Relaxed structures: Fm-3m CdO(100) on P-3m1 La2O3(0001)

6 cells of CdO(100) on 5 of La2O3(0001), with [01-1] along [1-100]; the film is strained by +2.1% and −1.7% in the plane and +0.0% along its normal. The learned potential PET-MAD placed the film on the substrate, for up to three pairs of terminations. DFT then relaxed up to 6 Å on each side of the interface, with the rest of the substrate held and the rest of the film rigid, and the same atoms of each slab alone.

The interface (60 Cd, 30 La and 105 O atoms), relaxed in r2SCAN+rVV10:
195
Lattice="0 6.7967 0 -9.8102 -3.3984 0 0 0 53.76" pbc="T T F"
O -5.888 -1.136 6.998
O -7.849 2.262 6.998
O -3.925 2.262 6.998
O -0.001 2.262 6.998
O -1.963 5.66 6.998
La -7.851 -2.271 7.626
La -5.889 1.127 7.626
La -1.965 1.127 7.626
La -3.927 4.525 7.626
La -0.003 4.525 7.626
O -9.808 -3.392 9.161
O -7.846 0.007 9.161
O -3.921 0.007 9.161
O -5.883 3.405 9.161
O -1.959 3.405 9.161
La -5.889 -1.135 10.655
La -7.851 2.263 10.655
La -3.927 2.263 10.655
La -0.003 2.263 10.655
La -1.965 5.662 10.655
O -7.846 -2.265 11.328
O -9.808 1.134 11.328
O -5.884 1.134 11.328
O -1.96 1.134 11.328
O -3.922 4.532 11.328
O -5.886 -1.133 13.094
O -7.848 2.266 13.094
O -3.924 2.266 13.094
O 0 2.266 13.094
O -1.962 5.664 13.094
La -7.848 -2.266 13.752
La -5.886 1.133 13.752
La -1.962 1.133 13.752
La -3.924 4.531 13.752
La 0 4.531 13.752
O -7.848 0 15.243
O -3.924 0 15.243
O 0 0 15.243
O -5.886 3.398 15.243
O -1.962 3.398 15.243
La -5.886 -1.133 16.734
La -7.848 2.266 16.734
La -3.924 2.266 16.734
La 0 2.266 16.734
La -1.962 5.664 16.734
O -7.848 -2.266 17.392
O -5.886 1.133 17.392
O -1.962 1.133 17.392
O -3.924 4.531 17.392
O 0 4.531 17.392
O -1.963 5.632 19.149
O -9.803 -1.115 19.182
O -5.893 -1.142 19.179
O -7.842 2.256 19.176
O -3.929 2.288 19.184
La -7.868 -2.275 19.838
La -5.866 1.127 19.838
La -1.962 1.113 19.823
La -9.804 1.151 19.833
La -3.933 4.552 19.836
O -3.817 -0.01 21.242
O -0.108 -0.024 21.245
O -7.756 -0.02 21.361
O -5.984 3.373 21.354
O -1.953 3.409 21.397
La -6.007 -1.132 22.844
La -7.732 2.265 22.838
La -1.961 5.694 22.754
La -3.863 2.323 22.864
La -0.065 2.326 22.868
O -4.011 4.563 23.344
O -7.999 -2.315 23.401
O -5.74 1.085 23.404
O -9.721 1.164 23.37
O -1.964 1.089 23.453
O -6.728 -0.926 25.575
O -7.019 2.475 25.578
O -3.637 2.576 25.563
O -0.303 2.572 25.57
Cd -8.473 -2.547 25.667
Cd -8.623 0.872 25.691
Cd -5.279 0.851 25.668
Cd -1.972 0.865 25.718
Cd -5.134 4.264 25.696
O -3.536 -0.824 25.799
Cd -1.971 4.253 25.784
O -0.409 5.977 25.805
O -8.489 -2.523 27.999
Cd -6.857 -0.851 27.973
Cd -3.602 -0.829 28.041
O -8.503 0.821 28.006
O -5.262 0.875 27.999
O -1.973 0.913 28.041
Cd -6.897 2.547 27.974
Cd -3.623 2.542 28.013
Cd -0.319 2.542 28.012
O -5.249 4.22 28.008
O -1.972 4.206 28.048
Cd -0.34 5.969 28.043
Cd -8.511 -2.546 30.343
O -6.876 -0.847 30.343
O -3.606 -0.847 30.343
Cd -8.511 0.852 30.343
Cd -5.241 0.852 30.343
Cd -1.971 0.852 30.343
O -6.876 2.551 30.343
O -3.606 2.552 30.343
O -0.336 2.552 30.343
Cd -5.241 4.251 30.343
Cd -1.971 4.251 30.343
O -0.336 5.95 30.343
O -8.511 -2.546 32.696
Cd -6.876 -0.847 32.696
Cd -3.606 -0.847 32.696
O -8.511 0.852 32.696
O -5.241 0.852 32.696
O -1.971 0.852 32.696
Cd -6.876 2.551 32.696
Cd -3.606 2.552 32.696
Cd -0.336 2.552 32.696
O -5.241 4.251 32.696
O -1.971 4.251 32.696
Cd -0.336 5.95 32.696
Cd -8.511 -2.546 35.049
O -6.876 -0.847 35.049
O -3.606 -0.847 35.049
Cd -8.511 0.852 35.049
Cd -5.241 0.852 35.049
Cd -1.971 0.852 35.049
O -6.876 2.551 35.049
O -3.606 2.552 35.049
O -0.336 2.552 35.049
Cd -5.241 4.251 35.049
Cd -1.971 4.251 35.049
O -0.336 5.95 35.049
O -8.511 -2.546 37.401
Cd -6.876 -0.847 37.401
Cd -3.606 -0.847 37.401
O -8.511 0.852 37.401
O -5.241 0.852 37.401
O -1.971 0.852 37.401
Cd -6.876 2.551 37.401
Cd -3.606 2.552 37.401
Cd -0.336 2.552 37.401
O -5.241 4.251 37.401
O -1.971 4.251 37.401
Cd -0.336 5.95 37.401
Cd -8.511 -2.546 39.754
O -6.876 -0.847 39.754
O -3.606 -0.847 39.754
Cd -8.511 0.852 39.754
Cd -5.241 0.852 39.754
Cd -1.971 0.852 39.754
O -6.876 2.551 39.754
O -3.606 2.552 39.754
O -0.336 2.552 39.754
Cd -5.241 4.251 39.754
Cd -1.971 4.251 39.754
O -0.336 5.95 39.754
O -8.511 -2.546 42.107
Cd -6.876 -0.847 42.107
Cd -3.606 -0.847 42.107
O -8.511 0.852 42.107
O -5.241 0.852 42.107
O -1.971 0.852 42.107
Cd -6.876 2.551 42.107
Cd -3.606 2.552 42.107
Cd -0.336 2.552 42.107
O -5.241 4.251 42.107
O -1.971 4.251 42.107
Cd -0.336 5.95 42.107
Cd -8.512 -2.548 44.439
O -6.878 -0.848 44.43
O -3.607 -0.848 44.43
Cd -8.512 0.851 44.439
Cd -5.242 0.851 44.439
Cd -1.972 0.851 44.439
O -6.878 2.551 44.43
O -3.607 2.551 44.43
O -0.337 2.551 44.43
Cd -5.242 4.249 44.439
Cd -1.972 4.249 44.439
O -0.337 5.949 44.43
O -8.513 -2.548 46.764
Cd -6.876 -0.848 46.756
Cd -3.606 -0.848 46.756
O -8.513 0.851 46.764
O -5.243 0.851 46.764
O -1.973 0.851 46.764
Cd -6.876 2.55 46.756
Cd -3.606 2.55 46.756
Cd -0.336 2.55 46.756
O -5.243 4.249 46.764
O -1.973 4.249 46.764
Cd -0.336 5.948 46.756

The strained slab of Fm-3m CdO(100) alone (60 Cd and 60 O atoms), relaxed in r2SCAN+rVV10:
120
Lattice="0 6.7967 0 -9.8102 -3.3984 0 0 0 34.56" pbc="T T F"
O -6.876 -0.863 6.733
O -3.606 -0.852 6.733
O -6.876 2.536 6.733
O -3.606 2.547 6.733
O -0.336 2.544 6.733
O -0.336 5.942 6.733
Cd -8.511 -2.558 6.751
Cd -8.511 0.841 6.751
Cd -5.241 0.842 6.752
Cd -1.971 0.845 6.752
Cd -5.241 4.24 6.752
Cd -1.971 4.244 6.752
O -8.511 -2.556 9.07
Cd -6.876 -0.857 9.067
Cd -3.606 -0.856 9.067
O -8.511 0.842 9.07
O -5.241 0.843 9.07
O -1.971 0.844 9.07
Cd -6.876 2.541 9.067
Cd -3.606 2.543 9.067
Cd -0.336 2.542 9.067
O -5.241 4.241 9.07
O -1.971 4.243 9.07
Cd -0.336 5.941 9.067
Cd -8.511 -2.555 11.398
O -6.876 -0.856 11.398
O -3.606 -0.856 11.398
Cd -8.511 0.844 11.398
Cd -5.241 0.843 11.398
Cd -1.971 0.844 11.398
O -6.876 2.543 11.398
O -3.606 2.543 11.398
O -0.336 2.543 11.398
Cd -5.241 4.242 11.398
Cd -1.971 4.242 11.398
O -0.336 5.941 11.398
O -8.511 -2.555 13.751
Cd -6.876 -0.856 13.751
Cd -3.606 -0.856 13.751
O -8.511 0.844 13.751
O -5.241 0.843 13.751
O -1.971 0.844 13.751
Cd -6.876 2.543 13.751
Cd -3.606 2.543 13.751
Cd -0.336 2.543 13.751
O -5.241 4.242 13.751
O -1.971 4.242 13.751
Cd -0.336 5.941 13.751
Cd -8.511 -2.555 16.104
O -6.876 -0.856 16.104
O -3.606 -0.856 16.104
Cd -8.511 0.844 16.104
Cd -5.241 0.843 16.104
Cd -1.971 0.844 16.104
O -6.876 2.543 16.104
O -3.606 2.543 16.104
O -0.336 2.543 16.104
Cd -5.241 4.242 16.104
Cd -1.971 4.242 16.104
O -0.336 5.941 16.104
O -8.511 -2.555 18.456
Cd -6.876 -0.856 18.456
Cd -3.606 -0.856 18.456
O -8.511 0.844 18.456
O -5.241 0.843 18.456
O -1.971 0.844 18.456
Cd -6.876 2.543 18.456
Cd -3.606 2.543 18.456
Cd -0.336 2.543 18.456
O -5.241 4.242 18.456
O -1.971 4.242 18.456
Cd -0.336 5.941 18.456
Cd -8.511 -2.555 20.809
O -6.876 -0.856 20.809
O -3.606 -0.856 20.809
Cd -8.511 0.844 20.809
Cd -5.241 0.843 20.809
Cd -1.971 0.844 20.809
O -6.876 2.543 20.809
O -3.606 2.543 20.809
O -0.336 2.543 20.809
Cd -5.241 4.242 20.809
Cd -1.971 4.242 20.809
O -0.336 5.941 20.809
O -8.511 -2.555 23.162
Cd -6.876 -0.856 23.162
Cd -3.606 -0.856 23.162
O -8.511 0.844 23.162
O -5.241 0.843 23.162
O -1.971 0.844 23.162
Cd -6.876 2.543 23.162
Cd -3.606 2.543 23.162
Cd -0.336 2.543 23.162
O -5.241 4.242 23.162
O -1.971 4.242 23.162
Cd -0.336 5.941 23.162
Cd -8.512 -2.556 25.494
O -6.877 -0.856 25.485
O -3.607 -0.856 25.485
Cd -8.512 0.842 25.494
Cd -5.242 0.842 25.494
Cd -1.972 0.842 25.494
O -6.877 2.542 25.485
O -3.607 2.542 25.485
O -0.337 2.542 25.485
Cd -5.242 4.24 25.494
Cd -1.972 4.24 25.494
O -0.337 5.94 25.485
O -8.513 -2.556 27.818
Cd -6.876 -0.857 27.811
Cd -3.606 -0.857 27.811
O -8.513 0.842 27.818
O -5.243 0.842 27.818
O -1.973 0.842 27.818
Cd -6.876 2.541 27.811
Cd -3.606 2.541 27.811
Cd -0.336 2.541 27.811
O -5.243 4.24 27.818
O -1.973 4.24 27.818
Cd -0.336 5.94 27.811
